Relaxed structures from a DFT study of these cases:
- TiCl4 adsorbed on a full inhibitor layer of aniline (bound by aniline → C6H6N* + ½ H2; 4.5 per nm²) on bare TiN(100)
- the reaction [C6H6N]* + TiCl4 → Cl* + [C6H6N]TiCl3 at a full inhibitor layer of aniline (bound by aniline → C6H6N* + ½ H2; 4.5 per nm²) on bare TiN(100)
- TiCl4 adsorbed on a full inhibitor layer of aniline (bound by aniline → C6H6N* + ½ H2; 4.5 per nm²), less one molecule per cell, on bare TiN(100)
- the reaction [C6H5N]H* + TiCl4 → [C6H5N]TiCl3* + HCl at a full inhibitor layer of aniline (bound by aniline → C6H6N* + ½ H2; 4.5 per nm²), less one molecule per cell, on bare TiN(100)

They can include metastable forms and reference structures, such as a clean host or a free molecule. Learned potentials proposed many of the starting structures, and made any amorphous part.

A slab (C48Cl4H48N88Ti81), relaxed in r2SCAN+rVV10 with the first 80 atoms held:
269
Lattice="13.3585 0 0 0 13.3585 0 0 0 30" pbc="T T F"
N 0 0 6
N 6.679 0 6
Ti 4.676 0.668 6
Ti 11.355 0.668 6
N 2.672 1.336 6
N 9.351 1.336 6
Ti 0.668 2.004 6
Ti 7.347 2.004 6
N 5.343 2.672 6
N 12.023 2.672 6
Ti 3.34 3.34 6
Ti 10.019 3.34 6
N 1.336 4.008 6
N 8.015 4.008 6
Ti 6.011 4.676 6
Ti 12.691 4.676 6
N 4.008 5.343 6
N 10.687 5.343 6
Ti 2.004 6.011 6
Ti 8.683 6.011 6
N 0 6.679 6
N 6.679 6.679 6
Ti 4.676 7.347 6
Ti 11.355 7.347 6
N 2.672 8.015 6
N 9.351 8.015 6
Ti 0.668 8.683 6
Ti 7.347 8.683 6
N 5.343 9.351 6
N 12.023 9.351 6
Ti 3.34 10.019 6
Ti 10.019 10.019 6
N 1.336 10.687 6
N 8.015 10.687 6
Ti 6.011 11.355 6
Ti 12.691 11.355 6
N 4.008 12.023 6
N 10.687 12.023 6
Ti 2.004 12.691 6
Ti 8.683 12.691 6
Ti 0 0 8.112
Ti 6.679 0 8.112
N 4.676 0.668 8.112
N 11.355 0.668 8.112
Ti 2.672 1.336 8.112
Ti 9.351 1.336 8.112
N 0.668 2.004 8.112
N 7.347 2.004 8.112
Ti 5.343 2.672 8.112
Ti 12.023 2.672 8.112
N 3.34 3.34 8.112
N 10.019 3.34 8.112
Ti 1.336 4.008 8.112
Ti 8.015 4.008 8.112
N 6.011 4.676 8.112
N 12.691 4.676 8.112
Ti 4.008 5.343 8.112
Ti 10.687 5.343 8.112
N 2.004 6.011 8.112
N 8.683 6.011 8.112
Ti 0 6.679 8.112
Ti 6.679 6.679 8.112
N 4.676 7.347 8.112
N 11.355 7.347 8.112
Ti 2.672 8.015 8.112
Ti 9.351 8.015 8.112
N 0.668 8.683 8.112
N 7.347 8.683 8.112
Ti 5.343 9.351 8.112
Ti 12.023 9.351 8.112
N 3.34 10.019 8.112
N 10.019 10.019 8.112
Ti 1.336 10.687 8.112
Ti 8.015 10.687 8.112
N 6.011 11.355 8.112
N 12.691 11.355 8.112
Ti 4.008 12.023 8.112
Ti 10.687 12.023 8.112
N 2.004 12.691 8.112
N 8.683 12.691 8.112
Ti 4.7 0.652 10.222
Ti 11.379 0.651 10.223
N 2.678 1.33 10.239
N 9.357 1.329 10.239
Ti 0.671 2.004 10.231
Ti 7.35 2.003 10.232
N 5.338 2.678 10.243
N 12.017 2.678 10.243
Ti 3.311 3.355 10.223
Ti 9.991 3.354 10.223
Ti 6.056 4.687 10.229
Ti 12.735 4.687 10.229
Ti 1.961 6.005 10.222
Ti 8.641 6.004 10.221
Ti 4.699 7.331 10.223
Ti 11.379 7.331 10.222
N 2.678 8.009 10.239
N 9.357 8.009 10.239
Ti 0.67 8.682 10.231
Ti 7.349 8.682 10.231
N 5.338 9.358 10.242
N 12.017 9.357 10.243
Ti 3.311 10.034 10.224
Ti 9.99 10.035 10.224
Ti 6.056 11.366 10.229
Ti 12.735 11.366 10.229
Ti 1.962 12.684 10.221
Ti 8.641 12.683 10.223
N 6.678 0.006 10.258
N 13.357 0.006 10.257
N 1.338 4.002 10.254
N 8.018 4.002 10.254
N 4.008 5.344 10.251
N 10.687 5.343 10.25
N 6.677 6.686 10.258
N 13.357 6.685 10.258
N 1.338 10.681 10.254
N 8.017 10.681 10.255
N 4.008 12.023 10.25
N 10.687 12.023 10.252
Ti 2.663 1.343 12.226
Ti 9.342 1.342 12.227
Ti 5.353 2.663 12.225
Ti 12.033 2.662 12.225
Ti 4.003 5.347 12.24
Ti 10.682 5.346 12.24
Ti 2.661 8.021 12.228
Ti 9.342 8.021 12.226
Ti 5.353 9.342 12.225
Ti 12.032 9.342 12.225
Ti 4.002 12.026 12.24
Ti 10.682 12.025 12.243
N 4.646 0.67 12.325
N 11.326 0.669 12.327
N 0.673 2.007 12.327
N 7.35 2.006 12.331
N 3.362 3.332 12.334
N 10.041 3.331 12.334
N 6.005 4.68 12.339
N 12.685 4.679 12.338
N 2.015 6.017 12.324
N 8.695 6.016 12.323
N 4.646 7.349 12.327
N 11.325 7.348 12.326
N 0.67 8.684 12.33
N 7.35 8.684 12.329
N 3.361 10.012 12.333
N 10.04 10.011 12.337
N 6.006 11.358 12.339
N 12.685 11.358 12.339
N 2.016 12.695 12.323
N 8.694 12.695 12.326
Ti 1.37 4.003 12.54
Ti 8.048 4.004 12.538
Ti 6.651 6.67 12.523
Ti 13.329 6.669 12.526
Ti 1.368 10.683 12.54
Ti 8.047 10.68 12.543
Ti 6.65 13.347 12.526
Ti 13.333 13.348 12.521
H 2.879 1.758 14.438
H 9.533 1.751 14.431
H 9.55 8.433 14.447
H 2.915 8.459 14.404
N 6.576 0.164 14.488
N 13.274 0.174 14.479
N 1.432 4.037 14.497
N 8.11 4.041 14.495
N 13.26 6.844 14.488
N 6.592 6.852 14.487
N 1.428 10.708 14.497
N 8.097 10.707 14.5
H 5.131 4.597 14.604
H 11.79 4.593 14.593
H 5.123 11.262 14.608
H 11.845 11.263 14.617
H 0.481 0.974 14.762
H 7.142 0.962 14.776
H 1.036 4.919 14.82
H 7.724 4.928 14.818
H 0.472 7.637 14.779
H 7.156 7.651 14.773
H 1.027 11.583 14.831
H 7.692 11.586 14.82
C 2.468 2.028 15.411
C 9.13 2.025 15.406
C 2.493 8.701 15.378
C 9.16 8.717 15.424
C 5.208 5.139 15.543
C 11.87 5.129 15.535
C 1.768 9.897 15.55
C 5.185 11.814 15.542
C 11.879 11.835 15.541
C 1.762 3.238 15.562
C 8.432 3.239 15.559
C 5.954 6.333 15.593
C 12.618 6.321 15.591
C 8.441 9.92 15.569
C 5.924 13.012 15.59
C 12.609 13.039 15.58
H 3.306 0.287 16.33
H 9.962 0.28 16.32
H 3.366 6.961 16.268
H 10.042 7.005 16.355
C 2.818 7.877 16.448
C 2.774 1.216 16.494
C 9.436 1.212 16.487
C 9.499 7.928 16.514
H 4.143 3.644 16.64
H 10.814 3.623 16.625
H 4.125 10.318 16.643
C 4.672 4.586 16.699
C 11.341 4.566 16.689
H 10.801 10.361 16.652
C 4.644 11.265 16.698
C 11.312 11.312 16.695
C 6.039 0.3 16.837
C 12.699 0.354 16.814
C 12.755 6.947 16.847
C 6.09 6.967 16.845
H 6.577 1.239 16.89
H 13.236 1.295 16.858
C 1.412 3.61 16.878
C 8.09 3.613 16.877
H 6.638 7.9 16.902
H 13.3 7.882 16.908
C 1.418 10.245 16.873
C 8.101 10.303 16.885
H 0.889 4.547 17.034
H 7.574 4.554 17.035
H 0.882 11.172 17.048
H 7.564 11.234 17.036
C 2.458 8.239 17.74
C 2.412 1.6 17.78
C 9.085 1.599 17.775
C 9.157 8.328 17.801
C 4.833 5.214 17.929
C 11.51 5.183 17.924
C 1.768 9.434 17.939
C 4.788 11.905 17.925
C 11.415 11.988 17.907
C 1.739 2.808 17.959
C 8.419 2.811 17.956
C 5.541 6.413 17.988
C 12.215 6.383 17.989
C 8.463 9.525 17.972
C 5.485 13.11 17.981
C 12.111 13.194 17.954
H 2.649 0.964 18.623
H 9.329 0.965 18.618
H 2.713 7.598 18.574
H 9.433 7.717 18.651
H 11.099 4.73 18.818
H 4.414 4.771 18.824
H 4.362 11.467 18.82
H 10.953 11.576 18.795
H 5.6 0.273 18.925
H 12.194 0.383 18.886
H 5.671 6.925 18.935
H 12.35 6.888 18.939
H 1.49 9.738 18.941
H 1.455 3.128 18.955
H 8.143 3.134 18.954
H 8.196 9.859 18.969
Cl 1.245 12.192 20.436
Cl 12.286 9.448 20.546
Ti 12.907 11.316 21.527
Cl 11.227 12.731 21.566
Cl 0.166 10.876 23.578

A slab (C48Cl4H48N88Ti81), relaxed in r2SCAN+rVV10 with the first 80 atoms held:
269
Lattice="13.3585 0 0 0 13.3585 0 0 0 30" pbc="T T F"
N 0 0 6
N 6.679 0 6
Ti 4.676 0.668 6
Ti 11.355 0.668 6
N 2.672 1.336 6
N 9.351 1.336 6
Ti 0.668 2.004 6
Ti 7.347 2.004 6
N 5.343 2.672 6
N 12.023 2.672 6
Ti 3.34 3.34 6
Ti 10.019 3.34 6
N 1.336 4.008 6
N 8.015 4.008 6
Ti 6.011 4.676 6
Ti 12.691 4.676 6
N 4.008 5.343 6
N 10.687 5.343 6
Ti 2.004 6.011 6
Ti 8.683 6.011 6
N 0 6.679 6
N 6.679 6.679 6
Ti 4.676 7.347 6
Ti 11.355 7.347 6
N 2.672 8.015 6
N 9.351 8.015 6
Ti 0.668 8.683 6
Ti 7.347 8.683 6
N 5.343 9.351 6
N 12.023 9.351 6
Ti 3.34 10.019 6
Ti 10.019 10.019 6
N 1.336 10.687 6
N 8.015 10.687 6
Ti 6.011 11.355 6
Ti 12.691 11.355 6
N 4.008 12.023 6
N 10.687 12.023 6
Ti 2.004 12.691 6
Ti 8.683 12.691 6
Ti 0 0 8.112
Ti 6.679 0 8.112
N 4.676 0.668 8.112
N 11.355 0.668 8.112
Ti 2.672 1.336 8.112
Ti 9.351 1.336 8.112
N 0.668 2.004 8.112
N 7.347 2.004 8.112
Ti 5.343 2.672 8.112
Ti 12.023 2.672 8.112
N 3.34 3.34 8.112
N 10.019 3.34 8.112
Ti 1.336 4.008 8.112
Ti 8.015 4.008 8.112
N 6.011 4.676 8.112
N 12.691 4.676 8.112
Ti 4.008 5.343 8.112
Ti 10.687 5.343 8.112
N 2.004 6.011 8.112
N 8.683 6.011 8.112
Ti 0 6.679 8.112
Ti 6.679 6.679 8.112
N 4.676 7.347 8.112
N 11.355 7.347 8.112
Ti 2.672 8.015 8.112
Ti 9.351 8.015 8.112
N 0.668 8.683 8.112
N 7.347 8.683 8.112
Ti 5.343 9.351 8.112
Ti 12.023 9.351 8.112
N 3.34 10.019 8.112
N 10.019 10.019 8.112
Ti 1.336 10.687 8.112
Ti 8.015 10.687 8.112
N 6.011 11.355 8.112
N 12.691 11.355 8.112
Ti 4.008 12.023 8.112
Ti 10.687 12.023 8.112
N 2.004 12.691 8.112
N 8.683 12.691 8.112
Ti 11.391 0.629 10.214
Ti 4.703 0.651 10.21
N 2.681 1.329 10.237
N 9.36 1.328 10.235
Ti 0.674 2.003 10.22
Ti 7.347 2 10.217
N 5.338 2.679 10.239
N 12.018 2.676 10.235
Ti 3.31 3.354 10.218
Ti 9.984 3.354 10.211
N 1.34 4.003 10.243
N 8.018 4.001 10.249
Ti 6.06 4.682 10.22
Ti 12.74 4.696 10.212
N 4.008 5.342 10.242
Ti 1.964 6.009 10.209
Ti 8.645 6.016 10.234
Ti 4.701 7.331 10.223
Ti 11.36 7.358 10.232
N 2.671 8.01 10.231
Ti 0.65 8.692 10.243
Ti 7.366 8.667 10.241
N 5.343 9.353 10.24
Ti 3.311 10.028 10.205
Ti 6.047 11.365 10.233
Ti 12.719 11.366 10.245
N 4.005 12.024 10.244
Ti 1.952 12.683 10.22
Ti 8.65 12.677 10.228
N 0.002 0.003 10.261
N 6.678 0.004 10.253
N 10.688 5.347 10.251
N 6.675 6.68 10.258
N 13.351 6.691 10.251
N 9.357 8.016 10.266
N 12.015 9.366 10.264
N 1.337 10.683 10.263
N 8.02 10.675 10.263
N 10.683 12.016 10.256
Ti 10.014 10.027 10.413
Ti 2.674 1.34 12.218
Ti 9.343 1.349 12.212
Ti 5.35 2.67 12.222
Ti 12.032 2.667 12.202
Ti 3.996 5.341 12.225
Ti 10.685 5.326 12.236
Ti 2.644 8.015 12.237
Ti 5.336 9.334 12.222
Ti 4.027 12.03 12.235
N 4.644 0.673 12.312
N 11.351 0.698 12.283
N 0.678 2.016 12.301
N 7.36 2.01 12.3
N 3.362 3.327 12.337
N 10.047 3.321 12.328
N 5.999 4.661 12.334
N 12.683 4.671 12.314
N 2.013 6.02 12.297
N 8.683 5.971 12.299
N 4.647 7.34 12.323
N 11.348 7.329 12.294
N 0.697 8.681 12.323
N 7.322 8.665 12.345
N 3.375 10.012 12.279
N 12.727 11.405 12.332
N 2.018 12.7 12.337
N 8.66 12.712 12.302
Ti 9.334 7.982 12.373
Ti 12.077 9.349 12.361
Ti 7.956 10.696 12.432
N 5.978 11.365 12.356
Ti 10.682 12.065 12.351
Ti 6.638 0.027 12.534
Ti 1.377 4.007 12.52
Ti 6.628 6.625 12.544
Ti 13.331 6.643 12.511
N 10.011 10.017 12.519
Ti 1.425 10.715 12.536
Ti 8.063 3.976 12.56
Ti 13.355 13.356 12.653
H 3.303 8.451 14.136
H 0.369 1.395 14.448
N 1.433 4.204 14.441
N 6.524 0.368 14.468
N 8.163 3.922 14.502
N 6.56 6.617 14.501
N 13.255 6.684 14.471
N 1.758 10.657 14.506
N 0.033 0.436 14.557
H 9.513 1.542 14.607
H 11.926 4.373 14.634
H 1.041 5.136 14.621
H 5.948 9.07 14.626
Ti 9.956 10.021 14.622
N 8.013 10.843 14.571
H 7.207 1.079 14.723
H 2.578 1.811 14.685
H 4.969 4.449 14.682
Cl 12.26 9.505 14.736
H 4.61 11.834 14.703
H 8.208 11.841 14.664
Cl 10.606 12.319 14.71
H 7.79 4.826 14.795
H 7.167 7.389 14.774
H 0.438 7.495 14.761
Cl 9.418 7.727 14.807
C 2.649 8.44 15.009
H 1.466 11.506 14.987
C 2.018 9.645 15.393
C 11.825 5.009 15.509
C 12.483 6.249 15.534
H 3.277 6.46 15.548
C 5.726 0.12 15.565
C 9.138 1.932 15.554
C 2.32 2.302 15.623
C 8.476 3.172 15.611
C 1.752 3.579 15.613
C 5.241 4.902 15.633
C 6.147 9.574 15.57
C 4.755 12.465 15.58
C 6.072 6.036 15.652
C 7.16 10.519 15.657
C 13.026 0.314 15.895
C 2.786 7.366 15.885
H 13.046 11.53 15.966
H 12.797 2.437 16.157
C 12.924 12.436 16.54
H 9.95 0.278 16.65
C 12.744 1.468 16.64
H 10.74 3.548 16.621
C 11.172 4.536 16.637
H 4.637 8.486 16.622
C 9.414 1.214 16.712
H 6.622 1.676 16.745
C 12.407 7.006 16.717
C 5.417 9.222 16.7
H 2.891 0.622 16.77
C 5.925 0.85 16.752
C 2.522 1.63 16.808
H 4.211 3.424 16.776
C 4.812 4.32 16.815
H 12.898 7.966 16.759
C 1.659 9.741 16.759
H 3.422 11.296 16.762
C 4.115 12.124 16.759
C 8.146 3.654 16.892
C 1.468 4.182 16.856
H 1.016 5.165 16.868
C 6.462 6.539 16.911
C 7.373 11.156 16.887
H 7.687 4.626 16.971
H 7.157 7.367 16.951
Cl 10.111 9.986 16.965
H 8.125 11.933 16.952
H 1.225 10.665 17.118
C 2.376 7.474 17.204
C 1.853 8.692 17.637
C 11.097 5.3 17.795
C 11.711 6.546 17.82
C 5.288 0.496 17.927
H 2.507 6.645 17.886
C 5.707 9.78 17.931
C 12.595 12.362 17.886
C 4.399 12.788 17.948
C 12.423 1.392 17.983
C 9.046 1.698 17.96
C 2.249 2.231 18.03
C 8.417 2.934 18.039
C 1.729 3.521 18.043
C 5.152 4.869 18.047
C 6.679 10.771 18.016
C 5.98 5.985 18.085
H 12.495 11.387 18.349
H 12.219 2.309 18.525
C 12.356 0.159 18.622
H 10.566 4.922 18.66
H 11.652 7.171 18.704
H 1.564 8.818 18.675
H 5.495 1.061 18.83
H 9.273 1.122 18.849
H 5.148 9.473 18.808
H 3.911 12.485 18.867
H 2.415 1.686 18.951
H 8.133 3.351 18.999
H 1.494 4.01 18.982
H 4.787 4.412 18.96
H 6.285 6.415 19.033
H 6.888 11.259 18.959
H 12.103 0.096 19.674

A slab (C42ClH42N87Ti80), relaxed in r2SCAN+rVV10 with the first 80 atoms held:
252
Lattice="13.3585 0 0 0 13.3585 0 0 0 30" pbc="T T F"
N 0 0 6
N 6.679 0 6
Ti 4.676 0.668 6
Ti 11.355 0.668 6
N 2.672 1.336 6
N 9.351 1.336 6
Ti 0.668 2.004 6
Ti 7.347 2.004 6
N 5.343 2.672 6
N 12.023 2.672 6
Ti 3.34 3.34 6
Ti 10.019 3.34 6
N 1.336 4.008 6
N 8.015 4.008 6
Ti 6.011 4.676 6
Ti 12.691 4.676 6
N 4.008 5.343 6
N 10.687 5.343 6
Ti 2.004 6.011 6
Ti 8.683 6.011 6
N 0 6.679 6
N 6.679 6.679 6
Ti 4.676 7.347 6
Ti 11.355 7.347 6
N 2.672 8.015 6
N 9.351 8.015 6
Ti 0.668 8.683 6
Ti 7.347 8.683 6
N 5.343 9.351 6
N 12.023 9.351 6
Ti 3.34 10.019 6
Ti 10.019 10.019 6
N 1.336 10.687 6
N 8.015 10.687 6
Ti 6.011 11.355 6
Ti 12.691 11.355 6
N 4.008 12.023 6
N 10.687 12.023 6
Ti 2.004 12.691 6
Ti 8.683 12.691 6
Ti 0 0 8.112
Ti 6.679 0 8.112
N 4.676 0.668 8.112
N 11.355 0.668 8.112
Ti 2.672 1.336 8.112
Ti 9.351 1.336 8.112
N 0.668 2.004 8.112
N 7.347 2.004 8.112
Ti 5.343 2.672 8.112
Ti 12.023 2.672 8.112
N 3.34 3.34 8.112
N 10.019 3.34 8.112
Ti 1.336 4.008 8.112
Ti 8.015 4.008 8.112
N 6.011 4.676 8.112
N 12.691 4.676 8.112
Ti 4.008 5.343 8.112
Ti 10.687 5.343 8.112
N 2.004 6.011 8.112
N 8.683 6.011 8.112
Ti 0 6.679 8.112
Ti 6.679 6.679 8.112
N 4.676 7.347 8.112
N 11.355 7.347 8.112
Ti 2.672 8.015 8.112
Ti 9.351 8.015 8.112
N 0.668 8.683 8.112
N 7.347 8.683 8.112
Ti 5.343 9.351 8.112
Ti 12.023 9.351 8.112
N 3.34 10.019 8.112
N 10.019 10.019 8.112
Ti 1.336 10.687 8.112
Ti 8.015 10.687 8.112
N 6.011 11.355 8.112
N 12.691 11.355 8.112
Ti 4.008 12.023 8.112
Ti 10.687 12.023 8.112
N 2.004 12.691 8.112
N 8.683 12.691 8.112
Ti 11.378 0.646 10.214
Ti 4.69 0.653 10.225
N 2.678 1.33 10.245
N 9.359 1.33 10.247
Ti 0.679 2.004 10.226
Ti 7.346 1.989 10.216
N 5.339 2.678 10.239
N 12.021 2.678 10.236
Ti 3.313 3.352 10.222
Ti 9.997 3.359 10.226
Ti 6.051 4.691 10.227
Ti 12.733 4.693 10.223
N 4.007 5.345 10.244
N 10.685 5.345 10.247
Ti 1.964 6.009 10.223
Ti 8.644 6.012 10.224
Ti 4.704 7.332 10.223
Ti 11.378 7.33 10.226
N 2.679 8.01 10.242
N 9.358 8.01 10.242
Ti 0.669 8.682 10.233
Ti 7.349 8.677 10.233
N 5.338 9.358 10.244
N 12.016 9.356 10.245
Ti 3.311 10.033 10.228
Ti 9.989 10.034 10.232
Ti 6.056 11.367 10.231
Ti 12.732 11.36 10.225
N 4.008 12.022 10.249
Ti 1.967 12.687 10.222
Ti 8.647 12.68 10.224
N -0.001 0.006 10.253
N 6.676 0.001 10.255
N 1.34 4.006 10.251
N 8.017 4 10.268
N 6.679 6.684 10.256
N 13.357 6.688 10.259
N 1.339 10.681 10.254
N 8.017 10.679 10.257
N 10.687 12.02 10.255
Ti 9.359 1.347 12.235
Ti 5.354 2.659 12.218
Ti 12.031 2.665 12.214
Ti 4.012 5.35 12.24
Ti 10.676 5.341 12.242
Ti 2.661 8.022 12.232
Ti 9.34 8.015 12.237
Ti 5.352 9.336 12.228
Ti 12.033 9.347 12.231
Ti 4.005 12.03 12.24
N 4.651 0.67 12.332
N 11.332 0.675 12.294
Ti 2.658 1.35 12.26
N 0.672 2.011 12.305
N 7.348 1.988 12.277
N 3.364 3.343 12.322
N 10.044 3.332 12.339
N 6.007 4.673 12.329
N 12.686 4.68 12.322
N 2.017 6.019 12.332
N 8.693 6.006 12.342
N 4.651 7.35 12.333
N 11.33 7.349 12.337
N 0.671 8.684 12.339
N 7.347 8.674 12.328
N 3.36 10.017 12.344
N 10.034 10.013 12.345
N 6.005 11.364 12.339
N 12.681 11.355 12.333
Ti 10.684 12.025 12.261
N 2.01 12.701 12.328
N 8.701 12.693 12.331
Ti 8.026 3.999 12.444
Ti 6.667 0.007 12.517
Ti 1.367 4.018 12.509
Ti 13.327 6.671 12.524
Ti 1.361 10.686 12.528
Ti 8.036 10.68 12.537
Ti 13.347 13.345 12.482
Ti 6.656 6.661 12.564
N 13.143 0.181 14.431
H 3.223 2.016 14.354
H 11.427 4.796 14.411
H 9.686 8.577 14.444
N 6.645 0.272 14.481
N 1.359 3.935 14.472
H 4.805 4.716 14.454
N 6.568 6.771 14.505
N 13.281 6.766 14.504
H 2.949 8.618 14.468
N 7.98 10.646 14.494
N 1.352 10.775 14.489
H 5.192 11.383 14.624
H 0.244 1.038 14.731
H 7.17 1.111 14.729
Cl 7.999 3.657 14.783
H 7.54 11.499 14.835
H 0.921 11.658 14.783
H 0.852 4.714 14.885
H 0.602 7.441 14.855
H 7.251 7.445 14.851
C 2.467 1.876 15.13
H 12.159 11.202 15.175
C 11.979 13.345 15.156
H 11.523 2.085 15.359
C 1.539 2.915 15.367
C 4.937 5.195 15.421
C 11.603 5.227 15.394
C 9.181 8.736 15.397
C 2.499 8.848 15.432
C 8.303 9.827 15.541
C 5.23 11.956 15.546
C 11.553 12.049 15.481
C 11.202 1.074 15.6
C 5.873 6.236 15.563
C 12.579 6.231 15.557
C 1.694 9.999 15.561
C 5.979 13.15 15.584
H 3.316 0.034 15.807
C 2.593 0.811 16.013
H 10.162 3.945 16.301
H 10.265 7.157 16.333
C 10.465 11.861 16.323
C 10.074 0.868 16.381
H 3.588 3.847 16.388
H 3.491 7.216 16.389
C 4.282 4.666 16.524
C 10.926 4.691 16.481
C 9.581 7.977 16.486
C 2.866 8.087 16.532
C 0.796 2.857 16.565
H 4.1 10.508 16.644
H 10.225 10.86 16.65
H 9.485 1.72 16.702
C 4.633 11.449 16.694
C 6.057 0.472 16.818
H 0.097 3.657 16.785
C 7.828 10.095 16.845
C 9.71 12.939 16.765
H 6.606 1.408 16.86
C 6.099 6.726 16.865
C 12.841 6.657 16.878
C 1.269 10.338 16.865
H 0.225 7.431 17.036
H 6.805 7.534 16.996
H 7.155 10.93 16.991
H 0.648 11.218 16.993
C 1.816 0.748 17.16
C 0.932 1.789 17.436
H 8.85 12.78 17.406
C 11.209 5.116 17.773
C 4.527 5.156 17.802
C 9.128 8.279 17.764
C 2.452 8.451 17.808
H 1.924 13.271 17.84
C 8.248 9.347 17.93
C 4.736 12.124 17.903
C 12.177 6.103 17.957
C 5.445 6.192 17.959
C 1.651 9.582 17.961
C 5.445 13.324 17.951
H 0.33 1.767 18.337
H 10.68 4.692 18.617
H 9.455 7.687 18.609
H 4.014 4.731 18.656
H 2.748 7.856 18.663
H 4.268 11.721 18.793
H 5.52 0.515 18.882
H 5.652 6.594 18.945
H 7.879 9.602 18.918
H 1.314 9.878 18.948
H 12.412 6.455 18.955

A molecule (C6Cl3H6NTi), relaxed in r2SCAN+rVV10:
17
C6Cl3H6NTi
N 1.069 1.1 -0.387
C 0.256 -0.023 -0.269
C 0.412 -1.103 -1.146
C -0.398 -2.22 -1.029
C -1.374 -2.281 -0.041
C -1.532 -1.21 0.832
C -0.728 -0.087 0.725
H 1.744 1.009 -1.143
H 1.173 -1.057 -1.918
H -0.265 -3.048 -1.714
H -2.006 -3.156 0.049
H -2.289 -1.248 1.605
H -0.859 0.741 1.412
Ti 1.189 2.74 0.513
Cl 2.819 3.843 -0.451
Cl -0.77 3.715 0.329
Cl 1.558 2.287 2.631
